Relaxed structures: amorphous Ge0.5Nb0.5O1.37N0.59 on 4H-SiC

The learned potential PET-MAD made the insulator by melting and quenching. DFT then relaxed each cell, the stacks only partly.

A periodic stack with two interfaces, and hydrogen caps where the channel is cut (C120Ge17H24N23Nb17O54Si120), relaxed in r2SCAN:
375
Lattice="9.2284 5.328 0 -9.2284 5.328 0 0 0 45.3348" pbc="T T T"
Si -1.547 2.668 0.019
Si 4.601 2.679 0.034
Si 6.145 5.323 0.045
Si -1.549 8.008 0.03
Si -0.004 0.015 0.087
Si -0.001 5.338 0.057
Si 3.05 5.316 0.056
Si 1.545 8.027 0.06
C -3.082 1.779 0.626
C -0.011 1.794 0.609
C -4.639 4.417 0.553
C 1.518 4.442 0.627
C -7.672 4.471 0.64
C -1.548 4.453 0.624
C -3.078 7.116 0.612
C -0.002 7.12 0.629
C 3.067 7.11 0.62
C 3.069 1.791 0.655
C 7.676 4.447 0.654
C 4.604 4.451 0.663
Si -3.078 1.778 2.514
Si 0.001 1.782 2.505
Si 3.071 1.777 2.509
Si -7.679 4.449 2.52
Si -4.622 4.432 2.479
Si -1.54 4.441 2.512
Si 1.536 4.434 2.514
Si 4.611 4.439 2.53
Si 7.683 4.44 2.533
Si -3.076 7.103 2.508
Si -0.001 7.105 2.525
Si 3.077 7.109 2.517
C -1.538 0.888 3.142
C 1.538 0.888 3.142
C -6.152 3.552 3.142
C -3.076 3.552 3.142
C 0 3.552 3.142
C 3.076 3.552 3.142
C 6.152 3.552 3.142
C -4.614 6.216 3.142
C -1.538 6.216 3.142
C 1.538 6.216 3.142
C 4.614 6.216 3.142
C 0 8.88 3.142
Si -1.538 0.888 5.036
Si 1.538 0.888 5.036
Si -6.152 3.552 5.036
Si -3.076 3.552 5.036
Si 0 3.552 5.036
Si 3.076 3.552 5.036
Si 6.152 3.552 5.036
Si -4.614 6.216 5.036
Si -1.538 6.216 5.036
Si 1.538 6.216 5.036
Si 4.614 6.216 5.036
Si 0 8.88 5.036
C -3.076 1.776 5.666
C 0 1.776 5.666
C 3.076 1.776 5.666
C -7.69 4.44 5.666
C -4.614 4.44 5.666
C -1.538 4.44 5.666
C 1.538 4.44 5.666
C 4.614 4.44 5.666
C 7.69 4.44 5.666
C -3.076 7.104 5.666
C 0 7.104 5.666
C 3.076 7.104 5.666
Si -3.076 1.776 7.554
Si 0 1.776 7.554
Si 3.076 1.776 7.554
Si -7.69 4.44 7.554
Si -4.614 4.44 7.554
Si -1.538 4.44 7.554
Si 1.538 4.44 7.554
Si 4.614 4.44 7.554
Si 7.69 4.44 7.554
Si -3.076 7.104 7.554
Si 0 7.104 7.554
Si 3.076 7.104 7.554
C 0 0 8.178
C -4.614 2.664 8.178
C -1.538 2.664 8.178
C 1.538 2.664 8.178
C 4.614 2.664 8.178
C -6.152 5.328 8.178
C -3.076 5.328 8.178
C 0 5.328 8.178
C 3.076 5.328 8.178
C 6.152 5.328 8.178
C -1.538 7.992 8.178
C 1.538 7.992 8.178
Si 0 0 10.071
Si -4.614 2.664 10.071
Si -1.538 2.664 10.071
Si 1.538 2.664 10.071
Si 4.614 2.664 10.071
Si -6.152 5.328 10.071
Si -3.076 5.328 10.071
Si 0 5.328 10.071
Si 3.076 5.328 10.071
Si 6.152 5.328 10.071
Si -1.538 7.992 10.071
Si 1.538 7.992 10.071
C -3.076 1.776 10.702
C 0 1.776 10.702
C 3.076 1.776 10.702
C -7.69 4.44 10.702
C -4.614 4.44 10.702
C -1.538 4.44 10.702
C 1.538 4.44 10.702
C 4.614 4.44 10.702
C 7.69 4.44 10.702
C -3.076 7.104 10.702
C 0 7.104 10.702
C 3.076 7.104 10.702
H -3.076 1.776 11.772
H 0 1.776 11.772
H 3.076 1.776 11.772
H -7.69 4.44 11.772
H -4.614 4.44 11.772
H -1.538 4.44 11.772
H 1.538 4.44 11.772
H 4.614 4.44 11.772
H 7.69 4.44 11.772
H -3.076 7.104 11.772
H 0 7.104 11.772
H 3.076 7.104 11.772
H -3.076 1.776 15.632
H 0 1.776 15.632
H 3.076 1.776 15.632
H -7.69 4.44 15.632
H -4.614 4.44 15.632
H -1.538 4.44 15.632
H 1.538 4.44 15.632
H 4.614 4.44 15.632
H 7.69 4.44 15.632
H -3.076 7.104 15.632
H 0 7.104 15.632
H 3.076 7.104 15.632
C -3.076 1.776 16.702
C 0 1.776 16.702
C 3.076 1.776 16.702
C -7.69 4.44 16.702
C -4.614 4.44 16.702
C -1.538 4.44 16.702
C 1.538 4.44 16.702
C 4.614 4.44 16.702
C 7.69 4.44 16.702
C -3.076 7.104 16.702
C 0 7.104 16.702
C 3.076 7.104 16.702
Si 0 0 17.333
Si -4.614 2.664 17.333
Si -1.538 2.664 17.333
Si 1.538 2.664 17.333
Si 4.614 2.664 17.333
Si -6.152 5.328 17.333
Si -3.076 5.328 17.333
Si 0 5.328 17.333
Si 3.076 5.328 17.333
Si 6.152 5.328 17.333
Si -1.538 7.992 17.333
Si 1.538 7.992 17.333
C 0 0 19.227
C -4.614 2.664 19.227
C -1.538 2.664 19.227
C 1.538 2.664 19.227
C 4.614 2.664 19.227
C -6.152 5.328 19.227
C -3.076 5.328 19.227
C 0 5.328 19.227
C 3.076 5.328 19.227
C 6.152 5.328 19.227
C -1.538 7.992 19.227
C 1.538 7.992 19.227
Si -3.076 1.776 19.85
Si 0 1.776 19.85
Si 3.076 1.776 19.85
Si -7.69 4.44 19.85
Si -4.614 4.44 19.85
Si -1.538 4.44 19.85
Si 1.538 4.44 19.85
Si 4.614 4.44 19.85
Si 7.69 4.44 19.85
Si -3.076 7.104 19.85
Si 0 7.104 19.85
Si 3.076 7.104 19.85
C -3.076 1.776 21.738
C 0 1.776 21.738
C 3.076 1.776 21.738
C -7.69 4.44 21.738
C -4.614 4.44 21.738
C -1.538 4.44 21.738
C 1.538 4.44 21.738
C 4.614 4.44 21.738
C 7.69 4.44 21.738
C -3.076 7.104 21.738
C 0 7.104 21.738
C 3.076 7.104 21.738
Si -1.538 0.888 22.369
Si 1.538 0.888 22.369
Si -6.152 3.552 22.369
Si -3.076 3.552 22.369
Si 0 3.552 22.369
Si 3.076 3.552 22.369
Si 6.152 3.552 22.369
Si -4.614 6.216 22.369
Si -1.538 6.216 22.369
Si 1.538 6.216 22.369
Si 4.614 6.216 22.369
Si 0 8.88 22.369
C -1.538 0.888 24.262
C 1.538 0.888 24.262
C -6.152 3.552 24.262
C -3.076 3.552 24.262
C 0 3.552 24.262
C 3.076 3.552 24.262
C 6.152 3.552 24.262
C -4.614 6.216 24.262
C -1.538 6.216 24.262
C 1.538 6.216 24.262
C 4.614 6.216 24.262
C 0 8.88 24.262
Si 0.003 1.757 24.9
Si 3.076 1.78 24.894
Si -7.684 4.444 24.903
Si -4.615 4.437 24.879
Si -1.538 4.439 24.886
Si 1.541 4.44 24.873
Si 4.611 4.433 24.883
Si 7.691 4.443 24.896
Si -3.076 7.1 24.897
Si -0.001 7.095 24.898
Si 3.077 7.11 24.882
Si 6.157 7.096 24.878
C -4.609 4.435 26.75
C 1.549 4.434 26.736
C 0.013 1.722 26.806
C 3.079 1.784 26.788
C -7.662 4.44 26.802
C -1.531 4.421 26.768
C 4.601 4.422 26.763
C -3.076 7.087 26.807
C 0.002 7.078 26.802
C 3.089 7.113 26.768
C 6.172 7.074 26.758
C -1.536 9.756 26.786
Si -1.523 2.629 27.335
Si 3.066 5.329 27.341
Si -4.576 2.668 27.362
Si 1.537 2.669 27.381
Si 4.61 2.662 27.415
Si -6.115 5.344 27.412
Si -3.073 5.292 27.395
Si 0.024 5.28 27.418
Si 6.135 5.297 27.407
Si -1.541 7.979 27.378
Si 1.552 7.985 27.386
Si 0.016 10.585 27.483
O -1.448 2.677 29.002
O 1.432 2.759 29.002
O 0.093 5.083 29.04
O -3.16 5.199 29.034
O -5.906 5.513 29.035
O 3.104 5.492 28.988
O 1.453 8.001 29.023
O -1.515 8.082 29.049
N -4.36 2.618 29.073
N 5.928 5.173 29.118
O -4.548 7.958 29.082
O 0.031 10.316 29.135
Ge 0.024 3.463 29.878
Ge 0 8.645 29.854
Nb 4.329 6.403 30.091
Nb -2.951 3.516 30.39
Nb -4.656 6.2 30.36
Nb 5.934 3.805 30.457
O -1.256 4.122 30.996
O -3.119 7.167 30.956
O 0.523 2.326 31.244
O -4.222 4.602 31.299
O -3.254 1.978 31.364
N 0.218 7.714 31.415
O -1.687 9.65 31.353
O 4.817 4.937 31.457
O -7.146 4.684 31.66
O -5.836 6.887 31.7
N 3.375 7.106 31.696
Nb 1.41 1.152 32.316
Nb 1.927 8.25 32.251
Nb -1.023 6.684 32.821
O -3.939 8.367 32.996
Ge 7.769 4.497 33.13
O 0.064 0.132 33.157
O -2.315 5.256 33.168
Nb 4.766 6.455 33.151
N 2.038 2.238 33.816
N 6.669 5.793 33.785
O 0.347 5.99 33.81
Nb -5.131 7.393 33.801
N -1.347 8.172 33.838
O 3.809 5.354 34.046
O -4.84 5.528 34.029
O 1.847 8.16 34.068
Ge -3.48 4.454 34.19
N -4.276 2.754 34.381
Nb -1.976 1.225 35.462
Ge 1.426 2.102 35.55
Nb 1.125 6.916 35.549
O -0.361 2.23 35.563
O -4.696 7.736 35.627
O -2.585 4.384 35.696
O -7.37 5.722 35.753
O 7.857 4.995 36.193
N 2.807 6.661 36.154
Ge 4.244 7.791 36.196
N 2.2 3.335 36.649
O 0.093 5.202 36.576
N 0.605 8.452 36.579
N 5.89 7.141 36.766
Ge -7.397 4.451 36.955
Ge -1.661 5.123 36.951
O -1.969 6.848 37.008
Nb 4.171 3.082 37.335
N -5.655 3.838 37.312
Nb -1.634 8.689 37.308
N 5.841 3.904 37.684
Nb 1.346 4.404 38.09
Ge -2.722 2.302 38.425
N -2.227 4.157 38.402
O -7.857 5.437 38.387
O -5.184 6.941 38.449
O 0.47 3.196 38.921
O 3.234 4.287 38.961
O 0.729 6.074 38.98
N -0.641 8.835 39.003
N -1.551 1.112 39.056
Ge -5.419 3.546 39.15
O 5.013 7.599 39.38
Nb 9.069 5.369 39.502
Ge 0.651 7.661 39.675
O 2.258 8.385 39.844
Ge -2.695 4.953 39.98
Ge -4.707 6.606 40.127
O -2.908 6.728 40.064
N -4.581 4.78 40.235
Ge 3.365 4.131 40.743
N 3.528 2.352 41.196
O 1.765 4.683 41.201
N -1.5 4.416 41.287
O 0.153 10.127 41.287
O 4.48 5.367 41.356
N 0.133 7.223 41.388
Nb 0.196 5.39 41.868
Nb 0.041 8.906 42.765
Ge -2.326 4.088 42.884
Ge 3.064 1.968 43.011
Ge 4.591 5.958 43.01
N 1.579 2.718 43.555
N -3.117 5.412 43.594
O -6.127 5.578 43.624
O 4.644 7.668 43.589
O -1.588 2.722 43.686
O 4.544 2.678 43.74
O 6.054 5.305 43.723
O 0.019 5.385 43.707
O 3.111 5.372 43.742
O -1.397 8.139 43.702
O 1.473 8.163 43.728
O -0.019 10.477 43.799
Si 1.534 2.672 45.233
Si -3.107 5.34 45.292
Si -6.149 5.383 45.271
Si 4.609 7.95 45.272

A periodic stack with two interfaces, and hydrogen caps where the channel is cut (C120Ge17H24N23Nb17O54Si120), relaxed in r2SCAN:
375
Lattice="9.2284 5.328 0 -9.2284 5.328 0 0 0 45.1808" pbc="T T T"
Si -6.185 5.276 0.013
Si -3.079 5.312 0.018
Si -0.017 5.305 0.046
Si -4.605 7.954 0.007
Si -1.546 8.001 0.041
Si 0.007 10.635 0.067
Si 6.139 5.339 0.156
C 0.029 1.779 0.549
C -4.625 4.399 0.57
C 1.547 4.42 0.61
C 4.596 4.418 0.592
C -6.144 7.073 0.61
C -0.021 7.09 0.648
C 3.072 7.082 0.597
C 1.518 9.713 0.627
C -1.55 4.406 0.65
C 7.694 4.443 0.677
C -3.076 7.089 0.654
C 6.159 7.099 0.692
Si -3.075 1.782 2.545
Si 0.01 1.784 2.492
Si -4.618 4.429 2.493
Si -1.54 4.432 2.523
Si 1.543 4.432 2.498
Si 4.601 4.436 2.507
Si -6.152 7.1 2.505
Si -3.075 7.099 2.528
Si -0.003 7.102 2.52
Si 3.074 7.098 2.49
Si 1.535 9.751 2.516
Si -1.532 9.766 2.551
C -1.538 0.888 3.142
C 1.538 0.888 3.142
C -6.152 3.552 3.142
C -3.076 3.552 3.142
C 0 3.552 3.142
C 3.076 3.552 3.142
C 6.152 3.552 3.142
C -4.614 6.216 3.142
C -1.538 6.216 3.142
C 1.538 6.216 3.142
C 4.614 6.216 3.142
C 0 8.88 3.142
Si -1.538 0.888 5.036
Si 1.538 0.888 5.036
Si -6.152 3.552 5.036
Si -3.076 3.552 5.036
Si 0 3.552 5.036
Si 3.076 3.552 5.036
Si 6.152 3.552 5.036
Si -4.614 6.216 5.036
Si -1.538 6.216 5.036
Si 1.538 6.216 5.036
Si 4.614 6.216 5.036
Si 0 8.88 5.036
C -3.076 1.776 5.666
C 0 1.776 5.666
C 3.076 1.776 5.666
C -7.69 4.44 5.666
C -4.614 4.44 5.666
C -1.538 4.44 5.666
C 1.538 4.44 5.666
C 4.614 4.44 5.666
C 7.69 4.44 5.666
C -3.076 7.104 5.666
C 0 7.104 5.666
C 3.076 7.104 5.666
Si -3.076 1.776 7.554
Si 0 1.776 7.554
Si 3.076 1.776 7.554
Si -7.69 4.44 7.554
Si -4.614 4.44 7.554
Si -1.538 4.44 7.554
Si 1.538 4.44 7.554
Si 4.614 4.44 7.554
Si 7.69 4.44 7.554
Si -3.076 7.104 7.554
Si 0 7.104 7.554
Si 3.076 7.104 7.554
C 0 0 8.178
C -4.614 2.664 8.178
C -1.538 2.664 8.178
C 1.538 2.664 8.178
C 4.614 2.664 8.178
C -6.152 5.328 8.178
C -3.076 5.328 8.178
C 0 5.328 8.178
C 3.076 5.328 8.178
C 6.152 5.328 8.178
C -1.538 7.992 8.178
C 1.538 7.992 8.178
Si 0 0 10.071
Si -4.614 2.664 10.071
Si -1.538 2.664 10.071
Si 1.538 2.664 10.071
Si 4.614 2.664 10.071
Si -6.152 5.328 10.071
Si -3.076 5.328 10.071
Si 0 5.328 10.071
Si 3.076 5.328 10.071
Si 6.152 5.328 10.071
Si -1.538 7.992 10.071
Si 1.538 7.992 10.071
C -3.076 1.776 10.702
C 0 1.776 10.702
C 3.076 1.776 10.702
C -7.69 4.44 10.702
C -4.614 4.44 10.702
C -1.538 4.44 10.702
C 1.538 4.44 10.702
C 4.614 4.44 10.702
C 7.69 4.44 10.702
C -3.076 7.104 10.702
C 0 7.104 10.702
C 3.076 7.104 10.702
H -3.076 1.776 11.772
H 0 1.776 11.772
H 3.076 1.776 11.772
H -7.69 4.44 11.772
H -4.614 4.44 11.772
H -1.538 4.44 11.772
H 1.538 4.44 11.772
H 4.614 4.44 11.772
H 7.69 4.44 11.772
H -3.076 7.104 11.772
H 0 7.104 11.772
H 3.076 7.104 11.772
H -3.076 1.776 15.632
H 0 1.776 15.632
H 3.076 1.776 15.632
H -7.69 4.44 15.632
H -4.614 4.44 15.632
H -1.538 4.44 15.632
H 1.538 4.44 15.632
H 4.614 4.44 15.632
H 7.69 4.44 15.632
H -3.076 7.104 15.632
H 0 7.104 15.632
H 3.076 7.104 15.632
C -3.076 1.776 16.702
C 0 1.776 16.702
C 3.076 1.776 16.702
C -7.69 4.44 16.702
C -4.614 4.44 16.702
C -1.538 4.44 16.702
C 1.538 4.44 16.702
C 4.614 4.44 16.702
C 7.69 4.44 16.702
C -3.076 7.104 16.702
C 0 7.104 16.702
C 3.076 7.104 16.702
Si 0 0 17.333
Si -4.614 2.664 17.333
Si -1.538 2.664 17.333
Si 1.538 2.664 17.333
Si 4.614 2.664 17.333
Si -6.152 5.328 17.333
Si -3.076 5.328 17.333
Si 0 5.328 17.333
Si 3.076 5.328 17.333
Si 6.152 5.328 17.333
Si -1.538 7.992 17.333
Si 1.538 7.992 17.333
C 0 0 19.227
C -4.614 2.664 19.227
C -1.538 2.664 19.227
C 1.538 2.664 19.227
C 4.614 2.664 19.227
C -6.152 5.328 19.227
C -3.076 5.328 19.227
C 0 5.328 19.227
C 3.076 5.328 19.227
C 6.152 5.328 19.227
C -1.538 7.992 19.227
C 1.538 7.992 19.227
Si -3.076 1.776 19.85
Si 0 1.776 19.85
Si 3.076 1.776 19.85
Si -7.69 4.44 19.85
Si -4.614 4.44 19.85
Si -1.538 4.44 19.85
Si 1.538 4.44 19.85
Si 4.614 4.44 19.85
Si 7.69 4.44 19.85
Si -3.076 7.104 19.85
Si 0 7.104 19.85
Si 3.076 7.104 19.85
C -3.076 1.776 21.738
C 0 1.776 21.738
C 3.076 1.776 21.738
C -7.69 4.44 21.738
C -4.614 4.44 21.738
C -1.538 4.44 21.738
C 1.538 4.44 21.738
C 4.614 4.44 21.738
C 7.69 4.44 21.738
C -3.076 7.104 21.738
C 0 7.104 21.738
C 3.076 7.104 21.738
Si -1.538 0.888 22.369
Si 1.538 0.888 22.369
Si -6.152 3.552 22.369
Si -3.076 3.552 22.369
Si 0 3.552 22.369
Si 3.076 3.552 22.369
Si 6.152 3.552 22.369
Si -4.614 6.216 22.369
Si -1.538 6.216 22.369
Si 1.538 6.216 22.369
Si 4.614 6.216 22.369
Si 0 8.88 22.369
C -1.538 0.888 24.262
C 1.538 0.888 24.262
C -6.152 3.552 24.262
C -3.076 3.552 24.262
C 0 3.552 24.262
C 3.076 3.552 24.262
C 6.152 3.552 24.262
C -4.614 6.216 24.262
C -1.538 6.216 24.262
C 1.538 6.216 24.262
C 4.614 6.216 24.262
C 0 8.88 24.262
Si -3.076 1.778 24.888
Si -0.001 1.786 24.933
Si 3.079 1.784 24.908
Si -4.608 4.439 24.883
Si -1.543 4.437 24.895
Si 1.537 4.438 24.884
Si 4.62 4.44 24.898
Si 7.69 4.447 24.91
Si -7.694 4.452 24.878
Si -3.074 7.104 24.874
Si 0.001 7.098 24.896
Si 3.074 7.104 24.86
C 1.543 4.447 26.747
C -7.694 4.483 26.747
C -3.058 7.116 26.735
C 3.063 7.115 26.721
C -3.086 1.79 26.77
C 3.1 1.801 26.808
C -4.6 4.443 26.774
C -1.558 4.443 26.786
C 4.632 4.458 26.798
C 7.696 4.468 26.82
C 0.008 7.101 26.797
C -0.007 1.814 26.878
Si 3.071 5.338 27.327
Si 1.541 8.034 27.317
Si -1.587 2.683 27.45
Si -6.138 5.345 27.354
Si 0.003 5.294 27.423
Si -3.071 5.369 27.376
Si 6.155 5.365 27.446
Si -4.562 8.009 27.425
Si -1.528 8.003 27.373
Si 4.582 7.981 27.358
Si 0.015 0.024 27.456
Si 1.575 2.705 27.491
O 1.635 8.203 28.932
O -6.002 5.311 28.981
O 3.037 5.44 28.971
O -4.274 8.027 29.031
O -1.585 7.989 29.006
O -1.892 2.725 29.139
N -0.071 5.017 29.107
O -9.144 5.37 29.089
O -3.073 5.476 29.064
O 6.168 5.557 29.092
N 4.482 7.882 29.122
N 1.774 2.941 29.189
Ge 5.925 7.103 29.961
Ge 2.858 7.56 29.988
Nb 2.016 4.381 30.294
Nb -1.343 4.606 30.443
Nb -4.761 4.933 30.4
Nb -2.867 7.562 30.36
Nb -8.716 5.068 30.938
O -3.24 3.989 30.999
N 1.955 6.418 31.004
O -5.891 3.536 31.228
N -1.475 6.386 31.275
N -4.505 6.56 31.283
O 0.456 8.588 31.384
O 6.383 3.74 31.453
O 0.437 4.677 31.615
O -7.136 5.995 31.599
O -1.122 3.076 31.803
N 3.329 3.834 31.793
N 5.593 6.744 31.818
N 8.408 5.719 31.926
Nb 0.434 6.797 32.136
Nb 3.224 1.929 32.53
Ge -1.922 1.626 32.572
Nb 5.054 4.281 32.711
Nb 4.178 8.092 33.082
O 1.479 2.789 33.363
Nb 0.011 3.754 33.384
N 2.409 7.52 33.368
O -4.344 7.972 33.486
O -4.476 4.549 33.587
O -0.548 8.022 33.68
N 0.422 5.561 33.98
N -1.431 2.426 34.163
O 5.636 5.057 34.292
O -6.201 6.462 34.317
O 4.833 7.368 34.603
Ge 1.811 6.492 34.772
Ge -4.972 5.47 35.01
O 3.068 5.318 35.149
O 8.869 5.213 35.248
Nb -0.347 8.677 35.314
Ge -1.205 1.404 35.618
Nb 4.731 5.906 36.005
O -3.832 6.361 36.046
N 1.255 7.795 35.998
O -5.516 4.225 36.07
O -1.902 8.306 36.358
O 6.567 6.35 36.502
O 0.042 2.191 36.599
O 3.724 7.072 37.025
O 4.595 4.401 37.382
O -7.479 5.167 37.424
Nb 2.624 8.718 37.372
Nb -3.103 7.38 37.458
Ge 0.8 1.218 37.833
O -1.97 6.222 38.322
O -4.727 7.381 38.584
O -0.63 0.639 38.727
O 1.27 8.188 38.717
O 1.75 2.319 38.799
O -5.29 3.569 38.862
O -2.639 8.912 38.931
Nb 4.954 4.358 39.225
O 4.638 6.146 39.625
Ge 3.186 2.085 39.759
Nb -1.453 6.274 40.241
Ge 4.264 7.802 40.166
Ge -0.625 0.507 40.436
Ge 1.198 8.284 40.437
N 3.767 3.522 40.7
O -6.277 6.149 40.958
N -2.903 7.005 41.037
O 0.607 9.894 41.002
O -3.522 2.726 41.12
O -1.417 4.593 41.055
O 2.784 7.868 41.124
N 0.091 7.08 41.152
O 0.275 1.749 41.266
O 1.505 4.911 41.281
N 7.081 5.524 41.386
Ge 2.702 3.998 42.191
Nb -7.561 6.22 42.343
Ge 1.181 6.189 42.546
Ge -3.043 1.794 42.563
Ge -1.524 4.447 42.809
Ge 7.624 4.532 42.814
Ge -3.097 7.099 42.787
N 1.865 2.56 43.291
N -1.707 2.735 43.418
N 2.908 5.364 43.368
N -0.088 5.27 43.529
N -2.956 5.423 43.477
O 4.76 7.669 43.537
O 1.397 7.752 43.518
O -4.537 7.867 43.527
N -1.761 8.206 43.488
O -0.076 10.603 43.549
O -6.46 5.242 43.578
O 6.289 5.474 43.675
Si 1.603 2.671 45.08
Si 3.056 5.322 45.082
Si 1.515 7.922 45.135
Si 4.624 7.92 45.142
Si -1.558 2.645 45.169
